Relaxed surfaces of Tl6Se2BrI (Pmn21)

Miller indices refer to the conventional cell with roughly a = 4.4 Å, b = 9.0 Å, c = 16.1 Å. A slab's termination, or an adsorbate's site, needn't be the most stable one. Unless it was free, the lattice is the bulk crystal's, which may come from another functional.

A (001) slab (2 Br, 2 I, 4 Se and 12 Tl atoms), relaxed in r2SCAN+rVV10 with the first 8 atoms held:
20
Lattice="4.3791 0 0 0 9.1693 0 0 0 30.2226" pbc="T T F"
I 0 6.556 12.233
Tl 0 2.851 13.35
Se 2.19 0.827 13.753
Tl 0 8.37 15.051
Tl 2.19 5.579 15.171
Se 0 3.802 16.305
Tl 2.19 1.796 16.739
Br 2.19 7.199 17.911
Tl 0 3.56 7.215
Se 2.19 5.309 8.314
Tl 0 7.278 8.761
Br 0 1.923 9.879
Tl 2.19 4.09 10.975
Tl 2.19 8.951 10.997
Tl 0 0.293 19.032
Tl 0 5.005 18.985
I 2.19 2.666 20.252
Tl 2.19 6.397 21.316
Se 0 8.355 21.757
Tl 2.19 0.824 22.989

A (110) slab (6 Br, 6 I, 12 Se and 36 Tl atoms), relaxed in r2SCAN+rVV10:
60
Lattice="10.1614 0 0 0 15.943 0 0 0 26.532" pbc="T T F"
Tl 2.807 14.339 7.086
Br 2.115 10.795 7.292
Tl 9.337 11.866 8.022
Se 3.596 1.114 8.093
Tl 3.372 8.133 8.069
Tl 4.771 3.66 8.452
Se 0.198 14.446 8.729
Tl 0.836 1.595 8.838
I 5.87 13.218 8.779
Tl 10.125 8.062 9.017
I 1.734 5.124 9.239
Tl 6.618 9.775 9.422
Tl 7.801 15.791 9.642
Se 7.64 6.949 9.903
Tl 2.882 11.981 10.088
Tl 8.633 4.174 10.159
Tl 4.21 0.044 10.688
Se 3.974 9.254 10.764
Br 9.993 10.769 11.001
Tl 4.945 6.265 11.105
Br 5.744 2.925 11.422
Tl 0.732 14.201 11.597
Se 1.546 1.275 11.863
Tl 1.439 8.123 12.047
Tl 7.006 11.958 11.985
Tl 2.73 3.895 12.404
Se 7.988 14.592 12.493
Tl 8.898 1.663 12.843
Tl 8.088 8.067 12.762
I 9.652 5.069 13.193
I 4.065 13.041 13.339
Tl 4.819 9.635 13.689
Tl 5.63 0.095 13.77
Se 5.729 6.62 14.039
Tl 0.826 11.866 14.128
Tl 2.117 0.152 14.485
Tl 6.711 3.987 14.547
Se 2.011 9.247 14.669
Tl 2.824 6.229 14.935
Br 7.973 10.896 15.11
Tl 8.773 14.236 15.427
Br 3.725 2.798 15.531
Se 9.744 1.283 15.768
Tl 9.508 8.015 15.844
Tl 0.674 4.01 16.444
Tl 5.085 12.145 16.373
Se 6.077 14.921 16.629
Tl 5.917 7.82 16.89
Tl 7.099 1.803 17.11
I 1.822 13.095 17.293
Tl 3.592 0.09 17.515
Tl 2.721 9.567 17.694
I 7.847 5.247 17.753
Se 3.358 6.475 17.803
Tl 8.947 11.631 18.08
Se 10.122 9.085 18.439
Tl 0.184 0.161 18.463
Tl 4.38 3.895 18.51
Br 1.441 2.823 19.24
Tl 0.749 6.368 19.446

A (001) slab (2 Br, 2 I, 4 Se and 12 Tl atoms), relaxed in r2SCAN+rVV10 with the first 8 atoms held:
20
Lattice="4.3791 0 0 0 9.1693 0 0 0 30.3173" pbc="T T F"
Se 2.19 5.367 12.48
Tl 0 7.373 12.914
Br 0 1.971 14.086
Tl 2.19 4.158 15.146
Tl 2.19 8.937 15.171
I 0 6.556 16.38
Tl 0 2.851 17.496
Se 2.19 0.827 17.9
Tl 0 0.472 7.29
I 2.19 2.651 8.3
Tl 2.19 6.26 9.466
Se 0 8.329 9.924
Tl 2.19 0.817 11.189
Tl 0 3.567 11.335
Tl 0 8.317 19.199
Tl 2.19 5.436 19.312
Se 0 3.706 20.533
Tl 2.19 1.649 20.952
Br 2.19 7.159 21.991
Tl 0 5.278 23.05

A (012) slab (4 Br, 4 I, 8 Se and 24 Tl atoms), relaxed in r2SCAN+rVV10 with the first 18 atoms held:
40
Lattice="4.3791 0 0 0 24.2999 0 0 0 25.1218" pbc="T T F"
Tl 0 20.156 10.516
I 2.19 12.43 10.629
Se 2.19 22.236 10.604
Tl 2.19 2.256 10.711
Tl 0 6.146 11.136
Tl 0 15.05 11.271
Tl 2.19 9.213 11.565
Tl 0 24.028 11.627
Br 2.19 17.396 11.906
I 0 3.256 13.216
Tl 0 11.24 13.487
Tl 2.19 21.008 13.493
Tl 2.19 5.846 13.866
Tl 2.19 14.494 13.902
Tl 0 18.346 14.171
Br 0 8.221 14.492
Se 0 22.807 14.482
Tl 2.19 0.591 14.792
I 0 20.474 7.177
Tl 0 4.234 7.434
Tl 2.19 14.209 7.427
Tl 2.19 23.009 7.696
Tl 2.19 7.569 7.791
Tl 0 11.513 8.301
Br 0 1.428 8.437
Se 0 15.818 8.461
Tl 2.19 18.06 8.669
Se 2.19 5.034 9.418
Se 0 8.862 9.496
Se 2.19 11.78 15.516
Se 0 15.628 15.612
Tl 2.19 9.095 16.614
Tl 0 2.698 16.654
Se 2.19 4.955 16.664
I 2.19 19.334 16.718
Tl 0 13.076 17.222
Tl 0 22.213 17.472
Tl 2.19 16.297 17.621
Tl 0 6.57 17.689
Br 2.19 0.229 17.855

A (013) slab (6 Br, 6 I, 12 Se and 36 Tl atoms), relaxed in r2SCAN+rVV10 with the first 34 atoms held:
60
Lattice="4.3791 0 0 0 31.7942 0 0 0 30.7476" pbc="T T F"
Tl 0 6.156 11.798
Se 2.19 17.233 12.158
Tl 2.19 2.322 12.263
Tl 0 15.175 12.465
Tl 0 30.843 12.471
Tl 0 19.186 12.823
Se 0 3.871 13.627
I 0 22.952 13.716
Tl 2.19 25.618 13.864
I 2.19 7.61 14.037
Br 0 28.068 14.029
Tl 0 10.303 14.172
Se 2.19 0.017 14.343
Br 2.19 12.727 14.352
Tl 2.19 16.574 15.227
Tl 2.19 4.628 15.566
Tl 0 1.535 15.725
Tl 2.19 20.633 15.768
Se 0 18.527 15.857
Tl 2.19 29.429 16.043
Tl 0 14.089 16.396
Se 2.19 25.166 16.756
Tl 2.19 10.256 16.861
Tl 0 6.982 17.069
Tl 0 23.108 17.063
Tl 0 27.119 17.421
Se 0 11.804 18.225
I 0 30.885 18.314
Tl 2.19 1.757 18.462
Br 0 4.207 18.627
I 2.19 15.543 18.635
Tl 0 18.237 18.77
Se 2.19 7.951 18.941
Br 2.19 20.661 18.95
Tl 0 30.245 7.432
Tl 2.19 26.153 7.547
Tl 0 22.837 7.81
Se 0 27.733 8.95
I 0 14.814 9.125
Tl 2.19 17.424 9.154
Br 0 20.191 9.279
I 2.19 31.58 9.446
Se 2.19 23.925 9.633
Tl 2.19 8.726 10.607
Tl 2.19 28.459 10.915
Tl 2.19 12.772 11.036
Tl 0 25.365 11.109
Se 0 10.506 11.265
Tl 2.19 21.398 11.317
Tl 2.19 24.164 19.808
Tl 2.19 12.754 20.114
Tl 2.19 28.282 20.146
Tl 0 9.591 20.327
Tl 2.19 5.508 20.521
Se 0 26.219 20.471
Se 2.19 1.408 21.382
Tl 0 30.981 21.688
Tl 0 3.204 22.068
Br 2.19 28.726 23.295
Tl 0 26.543 23.405

A (001) slab (4 Br, 4 I, 8 Se and 24 Tl atoms), relaxed in r2SCAN+rVV10 with the first 22 atoms held:
40
Lattice="4.3791 0 0 0 9.1693 0 0 0 46.2602" pbc="T T F"
Tl 2.19 4.158 15.146
Tl 2.19 8.937 15.171
I 0 6.556 16.38
Tl 0 2.851 17.496
Se 2.19 0.827 17.9
Tl 0 8.37 19.198
Tl 2.19 5.579 19.318
Se 0 3.802 20.451
Tl 2.19 1.796 20.886
Br 2.19 7.199 22.057
Tl 0 0.232 23.143
Tl 0 5.011 23.117
I 2.19 2.613 24.351
Tl 2.19 6.318 25.468
Se 0 8.342 25.871
Tl 2.19 0.799 27.169
Tl 0 3.59 27.289
Se 2.19 5.367 28.423
Tl 0 7.373 28.857
Br 0 1.971 30.029
Tl 2.19 4.158 31.089
Tl 2.19 8.937 31.114
Tl 0 0.471 7.267
I 2.19 2.644 8.279
Tl 2.19 6.262 9.392
Se 0 8.331 9.902
Tl 2.19 0.802 11.173
Tl 0 3.508 11.298
Se 2.19 5.329 12.371
Tl 0 7.353 12.863
Br 0 1.969 14.1
I 0 6.55 32.299
Tl 0 2.816 33.519
Se 2.19 0.789 33.953
Tl 0 8.238 35.182
Tl 2.19 5.415 35.279
Se 0 3.717 36.525
Tl 2.19 1.649 36.974
Br 2.19 7.157 37.959
Tl 0 5.297 39.037
